Relaxed structures: TiNbTe

In TiNbTe, a fraction x of the Nb atoms was replaced by Ta. Every composition used one cell of 12 atoms with 4 of these sites, and the atoms and the lattice relaxed.

Ti4TaNb3Te4 (I4mm), relaxed in rev-vdW-DF2 (VASP):
{"group": "I4mm", "cell": {"a": 4.888, "c": 21.128}, "sites": [["Nb", "2a", 0, 0, 0.714], ["Nb", "4b", 0, 0.5, 0.2858], ["Ta", "2a", 0, 0, 0.215], ["Te", "2a", 0, 0, 0.0743], ["Te", "2a", 0, 0, 0.5737], ["Te", "4b", 0, 0.5, 0.4261], ["Ti", "2a", 0, 0, 0.3587], ["Ti", "2a", 0, 0, 0.8599], ["Ti", "4b", 0, 0.5, 0.1403]]}

Ti2TaNbTe2 (P4mm), relaxed in r2SCAN+D3(BJ) (VASP):
{"group": "P4mm", "cell": {"a": 3.457, "c": 10.51}, "sites": [["Nb", "1a", 0, 0, 0.072], ["Ta", "1b", 0.5, 0.5, 0.9291], ["Te", "1a", 0, 0, 0.3517], ["Te", "1b", 0.5, 0.5, 0.6489], ["Ti", "1a", 0, 0, 0.7781], ["Ti", "1b", 0.5, 0.5, 0.2203]]}

Ti2TaNbTe2 (P4mm), relaxed in rev-vdW-DF2 (VASP):
{"group": "P4mm", "cell": {"a": 3.455, "c": 10.57}, "sites": [["Nb", "1a", 0, 0, 0.072], ["Ta", "1b", 0.5, 0.5, 0.9291], ["Te", "1a", 0, 0, 0.3523], ["Te", "1b", 0.5, 0.5, 0.6482], ["Ti", "1a", 0, 0, 0.7802], ["Ti", "1b", 0.5, 0.5, 0.2182]]}

Ti4Ta3NbTe4 (I4mm), relaxed in rev-vdW-DF2 (VASP):
{"group": "I4mm", "cell": {"a": 4.885, "c": 21.144}, "sites": [["Nb", "2a", 0, 0, 0.7864], ["Ta", "2a", 0, 0, 0.2854], ["Ta", "4b", 0, 0.5, 0.2144], ["Te", "2a", 0, 0, 0.4257], ["Te", "2a", 0, 0, 0.9264], ["Te", "4b", 0, 0.5, 0.0741], ["Ti", "2a", 0, 0, 0.1409], ["Ti", "2a", 0, 0, 0.6397], ["Ti", "4b", 0, 0.5, 0.3593]]}

TiTaTe (P4/nmm), relaxed in r2SCAN+D3(BJ) (VASP):
{"group": "P4/nmm", "origin": 2, "cell": {"a": 3.453, "c": 10.514}, "sites": [["Ta", "2c", 0.25, 0.25, 0.9282], ["Te", "2c", 0.25, 0.25, 0.6486], ["Ti", "2c", 0.25, 0.25, 0.221]]}

TiTaTe (P4/nmm), relaxed in rev-vdW-DF2 (VASP):
{"group": "P4/nmm", "origin": 2, "cell": {"a": 3.453, "c": 10.574}, "sites": [["Ta", "2c", 0.25, 0.25, 0.0716], ["Te", "2c", 0.25, 0.25, 0.3519], ["Ti", "2c", 0.25, 0.25, 0.7811]]}
